Relaxed structures from a DFT study of an adatom of Cl on free-standing monolayer 2H-MoSe2

They can include metastable forms and reference structures, such as a clean host or a free molecule. Learned potentials proposed many of the starting structures, and made any amorphous part.

A slab (ClMo36Se72, charge -1), relaxed in rev-vdW-DF2:
109
Lattice="19.8217 0 0 -9.9108 17.1661 0 0 0 19" pbc="T T F"
Se 0 1.898 6.617
Se 3.298 1.909 6.605
Se 6.604 1.905 6.607
Se 9.911 1.905 6.607
Se 13.218 1.906 6.607
Se 16.524 1.909 6.605
Se -1.648 4.767 6.613
Se 1.649 4.766 6.613
Se 4.952 4.77 6.609
Se 8.257 4.769 6.608
Se 11.564 4.769 6.607
Se 14.87 4.77 6.609
Se -3.301 7.631 6.613
Se 0 7.63 6.614
Se 3.302 7.631 6.613
Se 6.604 7.632 6.609
Se 9.911 7.633 6.607
Se 13.218 7.632 6.609
Se -4.955 10.494 6.614
Se -1.651 10.49 6.615
Se 1.652 10.49 6.615
Se 4.955 10.494 6.614
Se 8.255 10.495 6.606
Se 11.567 10.494 6.605
Se -3.307 13.349 6.613
Se 0 13.349 6.613
Se 3.307 13.349 6.614
Se -6.615 13.356 6.617
Se 6.615 13.356 6.617
Se 9.911 13.361 6.612
Se -8.268 16.207 6.611
Se -4.957 16.206 6.605
Se -1.652 16.208 6.609
Se 1.653 16.208 6.609
Se 4.957 16.206 6.605
Se 8.268 16.207 6.611
Mo -1.65 2.859 8.284
Mo 1.651 2.859 8.284
Mo 4.952 2.86 8.277
Mo 8.258 2.86 8.277
Mo 11.564 2.86 8.277
Mo 14.87 2.861 8.277
Mo -3.301 5.722 8.283
Mo 0 5.723 8.286
Mo 3.302 5.722 8.283
Mo 6.605 5.723 8.28
Mo 9.911 5.723 8.278
Mo 13.217 5.723 8.28
Mo -4.954 8.585 8.283
Mo -1.651 8.583 8.286
Mo 1.651 8.583 8.286
Mo 4.954 8.584 8.284
Mo 8.258 8.586 8.278
Mo 11.564 8.586 8.278
Mo -6.608 11.446 8.285
Mo -3.302 11.444 8.286
Mo 0 11.443 8.286
Mo 3.303 11.444 8.286
Mo 6.608 11.446 8.285
Mo 9.911 11.449 8.268
Mo -4.957 14.304 8.285
Mo -1.653 14.303 8.283
Mo 1.653 14.303 8.283
Mo 4.958 14.305 8.285
Mo 8.269 14.31 8.296
Mo 11.553 14.31 8.296
Mo -6.612 17.163 8.268
Mo -3.306 17.163 8.277
Mo 0 17.163 8.279
Mo 3.306 17.164 8.277
Mo 6.612 17.164 8.267
Mo 9.911 17.155 8.295
Se 6.604 1.905 9.948
Se 9.911 1.907 9.949
Se 13.218 1.906 9.948
Se 8.259 4.768 9.95
Se 11.563 4.768 9.95
Se 9.911 7.633 9.948
Se 0 1.9 9.962
Se 3.301 1.897 9.951
Se 16.521 1.898 9.951
Se -1.651 4.765 9.956
Se 1.651 4.765 9.957
Se 4.954 4.765 9.952
Se 14.868 4.765 9.952
Se -3.304 7.629 9.956
Se 0 7.629 9.959
Se 3.305 7.629 9.956
Se 6.609 7.631 9.953
Se 13.213 7.632 9.952
Se -4.958 10.492 9.957
Se -1.652 10.49 9.959
Se 1.652 10.49 9.959
Se 4.958 10.492 9.957
Se 8.266 10.498 9.952
Se 11.556 10.497 9.952
Se -6.613 13.354 9.963
Se -3.307 13.353 9.957
Se 0 13.352 9.956
Se 3.307 13.353 9.957
Se 6.613 13.355 9.963
Se 9.911 13.355 9.98
Se -8.263 16.211 9.978
Se -4.965 16.214 9.951
Se -1.655 16.213 9.952
Se 1.655 16.213 9.952
Se 4.965 16.215 9.951
Se 8.262 16.21 9.979
Cl 9.906 15.261 12.395
